Relaxed structures: AlAs0.3125Sb0.6875/In0.0625Al0.9375As on In0.55Ga0.45As(001)

Each layer is strained to the substrate's lattice, and an alloy is one quasirandom cell.

A superlattice of the two layers (Al46As33In2Sb15), relaxed in r2SCAN:
96
Lattice="8.3297 0 0 0 8.3297 0 0 0 34.8175" pbc="T T T"
Al 0.005 4.189 0.726
Al 4.159 4.162 0.814
Al 0.084 8.301 0.842
Al 4.072 8.327 0.895
As 2.054 8.3 2.35
Sb 2.049 4.181 2.357
Sb 6.281 4.19 2.357
Sb 6.266 8.308 2.395
Al 1.981 1.978 3.8
Al 6.371 2.104 3.933
Al 2.069 6.335 3.889
Al 6.255 6.228 4.018
Sb 4.133 2.091 5.331
As 0.039 6.243 5.347
As 4.122 6.233 5.331
As 0.055 2.089 5.352
Al 0.015 8.327 6.698
Al 0.105 4.173 6.772
Al 4.051 4.264 6.848
Al 4.158 8.223 6.773
As 2.059 4.186 8.31
Sb 6.261 4.181 8.329
Sb 2.065 8.321 8.332
Sb 6.271 8.315 8.314
Al 2.078 2.196 9.797
Al 2.065 6.143 9.816
Al 6.246 2.064 9.921
Al 6.263 6.267 9.944
Sb 0.042 2.073 11.484
Sb 4.118 2.066 11.472
Sb 0.046 6.258 11.483
Sb 4.12 6.264 11.473
Al 4.164 4.164 13.04
Al 4.028 0.001 13.141
Al 0 4.18 13.052
Al 0.131 8.312 13.126
Sb 2.088 4.182 14.633
Sb 6.241 4.192 14.633
Sb 6.258 8.309 14.61
As 2.066 8.303 14.673
Al 2.002 1.997 16.101
Al 6.346 2.085 16.18
Al 2.099 6.32 16.196
Al 6.225 6.253 16.273
Sb 4.152 2.06 17.644
As 0.031 2.165 17.573
As 0.017 6.169 17.558
As 4.143 6.275 17.661
Al 0.022 4.18 19.026
Al 4.145 4.263 19.11
In 0 8.322 19.067
Al 4.163 8.237 19.16
As 6.268 4.186 20.438
As 2.063 4.187 20.477
As 2.155 8.311 20.578
As 6.174 8.31 20.572
Al 2.094 2.101 21.864
Al 6.236 2.107 21.851
Al 2.075 6.23 21.903
Al 6.257 6.223 21.89
As 4.168 2.097 23.237
As 8.327 2.086 23.22
As 4.169 6.232 23.247
As 8.327 6.244 23.264
Al 4.167 0.002 24.604
Al 8.328 0.008 24.613
Al -0.001 4.157 24.614
Al 4.166 4.162 24.605
As 2.085 0.003 25.986
As 6.246 0.003 25.986
As 2.096 4.161 25.962
As 6.234 4.161 25.963
Al 2.098 2.098 27.344
Al 6.232 2.097 27.341
Al 2.097 6.23 27.34
Al 6.233 6.232 27.336
As 4.168 2.086 28.737
As 8.327 2.182 28.66
As 8.327 6.146 28.659
As 4.168 6.243 28.737
In -0.001 -0.001 30.12
Al 4.166 0.002 30.108
Al 4.171 4.162 30.123
Al 8.322 4.163 30.129
As 2.087 4.16 31.492
As 6.241 4.16 31.531
As 2.188 0.003 31.567
As 6.142 0.002 31.572
Al 2.101 2.093 32.891
Al 6.226 2.073 32.922
Al 2.111 6.234 32.875
Al 6.218 6.254 32.906
As 0.016 6.275 34.205
As 0.015 2.053 34.252
As 4.147 2.072 34.303
As 4.148 6.253 34.299
